Relaxed structures: Pnma InSbS3(001) on Pm-3m SrTiO3(100)

2 cells of InSbS3(001) on 5 of SrTiO3(100), with [010] along [010]; the film is strained by +4.7% and +2.0% in the plane and −3.1% along its normal. The learned potential PET-MAD placed the film on the substrate, for up to three pairs of terminations. DFT then relaxed up to 6 Å on each side of the interface, with the rest of the substrate held and the rest of the film rigid, and the same atoms of each slab alone.

The interface (12 In, 75 O, 36 S, 12 Sb, 25 Sr and 25 Ti atoms), relaxed in r2SCAN+rVV10:
185
Lattice="3.902 0 0 0 19.5099 0 0 0 51.2" pbc="T T F"
O 1.989 0.034 6.502
O 0.046 1.979 6.508
O 1.989 3.936 6.502
O 0.046 5.881 6.508
O 1.989 7.838 6.502
O 0.046 9.783 6.508
O 1.989 11.74 6.502
O 0.046 13.685 6.508
O 1.989 15.642 6.502
O 0.046 17.587 6.508
Ti 1.89 1.905 6.596
Ti 1.89 5.807 6.596
Ti 1.89 9.709 6.596
Ti 1.89 13.611 6.596
Ti 1.89 17.513 6.596
Sr 3.867 3.886 8.336
Sr 3.867 7.788 8.336
Sr 3.867 11.69 8.336
Sr 3.867 15.592 8.336
Sr 3.867 19.494 8.336
O 1.97 1.957 8.436
O 1.97 5.859 8.436
O 1.97 9.761 8.436
O 1.97 13.663 8.436
O 1.97 17.565 8.436
O 1.979 0 10.387
Ti 1.908 1.948 10.404
O 0.022 1.952 10.386
O 1.979 3.902 10.387
Ti 1.908 5.85 10.404
O 0.022 5.854 10.386
O 1.979 7.804 10.387
O 0.022 9.755 10.386
Ti 1.908 9.752 10.404
O 1.979 11.706 10.387
O 0.022 13.657 10.386
Ti 1.908 13.654 10.404
O 1.979 15.608 10.387
O 0.022 17.559 10.386
Ti 1.908 17.556 10.404
Sr 0 0 12.326
O 1.951 1.951 12.326
Sr 0 3.902 12.326
O 1.951 5.853 12.326
Sr 0 7.804 12.326
O 1.951 9.755 12.326
Sr 0 11.706 12.326
O 1.951 13.657 12.326
Sr 0 15.608 12.326
O 1.951 17.559 12.326
O 1.951 0 14.277
O 0 1.951 14.277
Ti 1.951 1.951 14.277
O 1.951 3.902 14.277
O 0 5.853 14.277
Ti 1.951 5.853 14.277
O 1.951 7.804 14.277
O 0 9.755 14.277
Ti 1.951 9.755 14.277
O 1.951 11.706 14.277
O 0 13.657 14.277
Ti 1.951 13.657 14.277
O 1.951 15.608 14.277
O 0 17.559 14.277
Ti 1.951 17.559 14.277
Sr 0 0 16.228
O 1.951 1.951 16.228
Sr 0 3.902 16.228
O 1.951 5.853 16.228
Sr 0 7.804 16.228
O 1.951 9.755 16.228
Sr 0 11.706 16.228
O 1.951 13.657 16.228
Sr 0 15.608 16.228
O 1.951 17.559 16.228
O 1.951 0 18.179
O 0 1.951 18.179
Ti 1.951 1.951 18.179
O 1.951 3.902 18.179
O 0 5.853 18.179
Ti 1.951 5.853 18.179
O 1.951 7.804 18.179
O 0 9.755 18.179
Ti 1.951 9.755 18.179
O 1.951 11.706 18.179
O 0 13.657 18.179
Ti 1.951 13.657 18.179
O 1.951 15.608 18.179
O 0 17.559 18.179
Ti 1.951 17.559 18.179
O 1.95 1.947 20.106
Sr 0 3.891 20.076
O 1.951 5.861 20.124
Sr 3.902 7.806 20.086
O 1.951 9.759 20.113
Sr 0 11.708 20.084
O 1.95 13.651 20.127
Sr 0 15.623 20.085
O 1.951 17.562 20.112
Sr 0 19.505 20.085
Ti 1.95 1.933 22.119
O 3.901 1.942 22.056
O 1.951 3.907 22.058
O 0 5.87 22.088
Ti 1.95 5.857 22.124
O 1.951 7.799 22.088
O 0 9.746 22.061
Ti 1.95 9.747 22.124
O 1.951 11.717 22.101
Ti 1.95 13.675 22.129
O 3.901 13.66 22.096
O 1.95 15.611 22.05
O 0 17.564 22.083
Ti 1.95 17.571 22.134
O 1.951 19.504 22.077
Sr 3.901 3.893 23.757
Sr 0 11.678 23.796
Sr 3.901 15.628 23.82
Sr 0 0.015 23.898
Sr 3.901 7.814 23.864
O 1.949 1.93 23.996
O 1.952 9.744 24.005
O 1.951 17.536 24.025
O 1.95 5.837 24.058
O 1.947 13.747 24.063
S 3.873 3.115 26.645
S 3.875 12.721 26.63
Sb 1.925 14.21 27.356
Sb 1.923 4.599 27.477
S 1.92 0.005 27.593
S 1.92 9.688 27.647
In 3.871 1.381 28.6
In 3.872 11.083 28.633
S 3.872 6.455 28.937
S 3.872 16.2 28.889
S 1.922 3.25 29.546
S 1.923 13.005 29.504
In 1.921 8.275 29.747
In 1.921 18.017 29.677
S 3.873 9.678 30.746
S 3.872 19.421 30.683
Sb 3.871 14.986 31.128
Sb 3.871 5.215 31.157
S 1.92 6.754 31.868
S 1.92 16.509 31.868
S 1.929 1.873 32.976
S 1.929 11.628 32.976
Sb 3.88 0.359 33.733
Sb 3.88 10.114 33.733
S 3.886 4.84 34.141
S 3.886 14.595 34.141
In 1.932 3.414 35.113
In 1.932 13.169 35.113
S 1.935 8.215 35.357
S 1.935 17.97 35.357
S 3.881 1.616 35.936
S 3.881 11.371 35.936
In 3.883 6.409 36.183
In 3.883 16.164 36.183
S 1.931 4.991 37.151
S 1.931 14.746 37.151
Sb 1.932 9.463 37.562
Sb 1.932 19.218 37.562
S 3.883 7.95 38.32
S 3.883 17.705 38.32
S 3.868 3.073 39.435
S 3.868 12.828 39.435
Sb 1.92 4.598 40.175
Sb 1.92 14.352 40.175
S 1.923 0.119 40.582
S 1.923 9.874 40.582
In 3.874 1.525 41.562
In 3.874 11.28 41.562
S 3.869 6.563 41.762
S 3.869 16.318 41.762
S 1.919 3.369 42.368
S 1.919 13.124 42.368
In 1.921 8.468 42.747
In 1.921 18.223 42.747
S 3.872 0.105 43.667
S 3.872 9.86 43.667
Sb 3.874 5.29 43.842
Sb 3.874 15.045 43.842
S 1.921 6.755 44.724
S 1.921 16.51 44.724

The strained slab of Pnma InSbS3(001) alone (12 In, 36 S and 12 Sb atoms), relaxed in r2SCAN+rVV10:
60
Lattice="3.902 0 0 0 19.5099 0 0 0 32" pbc="T T F"
S 3.862 3.079 6.888
S 3.863 12.834 6.888
Sb 1.913 4.521 7.796
Sb 1.914 14.276 7.797
S 1.913 9.727 7.965
S 1.914 19.481 7.965
In 3.865 1.368 8.883
In 3.864 11.123 8.884
S 3.859 6.478 9.279
S 3.86 16.233 9.279
S 1.911 3.234 9.861
S 1.912 12.989 9.861
In 1.913 8.314 10.08
In 1.914 18.069 10.081
S 3.864 9.723 11.052
S 3.865 19.478 11.052
Sb 3.862 5.251 11.483
Sb 3.862 15.006 11.483
S 1.91 6.77 12.218
S 1.91 16.525 12.218
S 1.92 1.889 13.327
S 1.92 11.644 13.327
Sb 3.871 0.376 14.084
Sb 3.871 10.131 14.084
S 3.876 4.857 14.491
S 3.876 14.612 14.491
In 1.923 3.43 15.463
In 1.923 13.185 15.463
S 1.926 8.231 15.707
S 1.926 17.986 15.707
S 3.871 1.633 16.286
S 3.871 11.387 16.286
In 3.874 6.426 16.534
In 3.874 16.181 16.534
S 1.921 5.008 17.502
S 1.921 14.762 17.502
Sb 1.923 9.48 17.913
Sb 1.923 19.235 17.913
S 3.874 7.966 18.671
S 3.874 17.721 18.671
S 3.859 3.089 19.785
S 3.859 12.844 19.785
Sb 1.91 4.614 20.526
Sb 1.91 14.369 20.526
S 1.914 0.135 20.933
S 1.914 9.89 20.933
In 3.864 1.541 21.913
In 3.864 11.296 21.913
S 3.86 6.579 22.112
S 3.86 16.334 22.112
S 1.91 3.385 22.718
S 1.91 13.14 22.718
In 1.911 8.484 23.097
In 1.911 18.239 23.097
S 3.863 0.121 24.018
S 3.863 9.876 24.018
Sb 3.865 5.307 24.193
Sb 3.865 15.062 24.193
S 1.911 6.771 25.075
S 1.911 16.526 25.075

The interface (12 In, 75 O, 36 S, 12 Sb, 25 Sr and 25 Ti atoms), relaxed in r2SCAN+rVV10:
185
Lattice="3.902 0 0 0 19.5099 0 0 0 51.2" pbc="T T F"
O 1.948 1.948 6.587
O 1.948 5.85 6.587
O 1.948 9.752 6.587
O 1.948 13.654 6.587
O 1.948 17.556 6.587
Sr 0.004 0.002 6.796
Sr 0.004 3.904 6.796
Sr 0.004 7.806 6.796
Sr 0.004 11.708 6.796
Sr 0.004 15.61 6.796
O 3.901 1.949 8.533
Ti 1.952 1.952 8.488
O 1.95 3.9 8.532
Ti 1.952 5.854 8.488
O 3.901 5.851 8.533
O 1.95 7.802 8.532
Ti 1.952 9.756 8.488
O 3.901 9.753 8.533
O 1.95 11.704 8.532
Ti 1.952 13.658 8.488
O 3.901 13.655 8.533
O 1.95 15.606 8.532
Ti 1.952 17.56 8.488
O 3.901 17.557 8.533
O 1.95 19.508 8.532
Sr 0.002 0.001 10.541
O 1.95 1.949 10.499
Sr 0.002 3.903 10.541
O 1.95 5.851 10.499
Sr 0.002 7.805 10.541
O 1.95 9.753 10.499
Sr 0.002 11.707 10.541
O 1.95 13.655 10.499
Sr 0.002 15.609 10.541
O 1.95 17.557 10.499
O 1.951 0 12.434
O 0 1.951 12.434
Ti 1.951 1.951 12.434
O 1.951 3.902 12.434
O 0 5.853 12.434
Ti 1.951 5.853 12.434
O 1.951 7.804 12.434
O 0 9.755 12.434
Ti 1.951 9.755 12.434
O 1.951 11.706 12.434
O 0 13.657 12.434
Ti 1.951 13.657 12.434
O 1.951 15.608 12.434
O 0 17.559 12.434
Ti 1.951 17.559 12.434
Sr 0 0 14.385
O 1.951 1.951 14.385
Sr 0 3.902 14.385
O 1.951 5.853 14.385
Sr 0 7.804 14.385
O 1.951 9.755 14.385
Sr 0 11.706 14.385
O 1.951 13.657 14.385
Sr 0 15.608 14.385
O 1.951 17.559 14.385
O 1.951 0 16.336
O 0 1.951 16.336
Ti 1.951 1.951 16.336
O 1.951 3.902 16.336
O 0 5.853 16.336
Ti 1.951 5.853 16.336
O 1.951 7.804 16.336
O 0 9.755 16.336
Ti 1.951 9.755 16.336
O 1.951 11.706 16.336
O 0 13.657 16.336
Ti 1.951 13.657 16.336
O 1.951 15.608 16.336
O 0 17.559 16.336
Ti 1.951 17.559 16.336
Sr 0 0 18.287
O 1.951 1.951 18.287
Sr 0 3.902 18.287
O 1.951 5.853 18.287
Sr 0 7.804 18.287
O 1.951 9.755 18.287
Sr 0 11.706 18.287
O 1.951 13.657 18.287
Sr 0 15.608 18.287
O 1.951 17.559 18.287
O 1.969 0.017 20.198
Ti 1.922 1.923 20.217
O 0.015 1.961 20.245
O 1.969 3.902 20.245
Ti 1.923 5.825 20.233
O 0.017 5.862 20.224
O 1.967 7.819 20.242
Ti 1.925 9.73 20.202
O 0.01 9.764 20.228
O 1.964 11.711 20.176
Ti 1.929 13.621 20.204
O 0.009 13.67 20.215
Ti 1.923 17.546 20.223
O 0.015 17.568 20.226
O 1.964 15.62 20.263
O 1.967 1.913 22.214
O 1.979 5.86 22.183
O 1.957 9.839 22.175
O 1.96 13.57 22.155
Sr 3.881 15.571 22.227
O 1.973 17.667 22.18
Sr 3.876 3.871 22.297
Sr 3.884 7.773 22.286
Sr 3.875 11.693 22.262
Sr 3.877 19.484 22.304
O 1.976 15.614 23.904
O 1.983 7.891 24.038
Ti 1.905 9.743 24.003
Ti 1.882 13.592 24
Ti 1.892 17.466 24.039
Ti 1.895 1.876 24.06
O 0.043 1.974 24.123
O 1.986 3.94 24.121
Ti 1.889 5.778 24.061
O 0.048 5.894 24.093
O 1.987 11.746 24.141
O 0.037 13.696 24.062
O 0.045 17.57 24.13
O 1.991 0.028 24.231
O 0.033 9.796 24.165
S 2.03 6.571 26.609
S 2.027 16.768 26.615
Sb 0.083 8.123 27.327
Sb 0.07 18.227 27.406
S 0.084 3.579 27.614
S 0.099 13.575 27.594
In 2.035 4.961 28.57
In 2.049 14.942 28.577
S 2.032 10.197 28.834
S 2.032 0.437 28.93
S 0.077 6.961 29.466
S 0.068 16.828 29.474
In 0.083 2.238 29.742
In 0.094 12.034 29.656
S 2.035 3.655 30.725
S 2.045 13.431 30.662
Sb 2.034 8.962 31.052
Sb 2.037 18.68 31.119
S 0.081 0.717 31.83
S 0.081 10.472 31.83
S 0.091 5.591 32.938
S 0.091 15.346 32.938
Sb 2.041 4.078 33.695
Sb 2.041 13.832 33.695
S 2.047 8.559 34.103
S 2.047 18.314 34.103
In 0.094 7.132 35.075
In 0.094 16.887 35.075
S 0.097 2.178 35.319
S 0.097 11.933 35.319
S 2.042 5.334 35.898
S 2.042 15.089 35.898
In 2.045 0.373 36.145
In 2.045 10.128 36.145
S 0.092 8.709 37.113
S 0.092 18.464 37.113
Sb 0.093 3.427 37.524
Sb 0.093 13.181 37.524
S 2.045 1.913 38.282
S 2.045 11.668 38.282
S 2.03 6.791 39.397
S 2.03 16.546 39.397
Sb 0.081 8.316 40.137
Sb 0.081 18.071 40.137
S 0.085 3.837 40.544
S 0.085 13.592 40.544
In 2.035 5.243 41.524
In 2.035 14.998 41.524
S 2.031 0.526 41.724
S 2.031 10.281 41.724
S 0.08 7.087 42.33
S 0.08 16.842 42.33
In 0.082 2.431 42.709
In 0.082 12.186 42.709
S 2.033 3.823 43.63
S 2.033 13.578 43.63
Sb 2.036 9.009 43.804
Sb 2.036 18.764 43.804
S 0.082 0.718 44.686
S 0.082 10.473 44.686
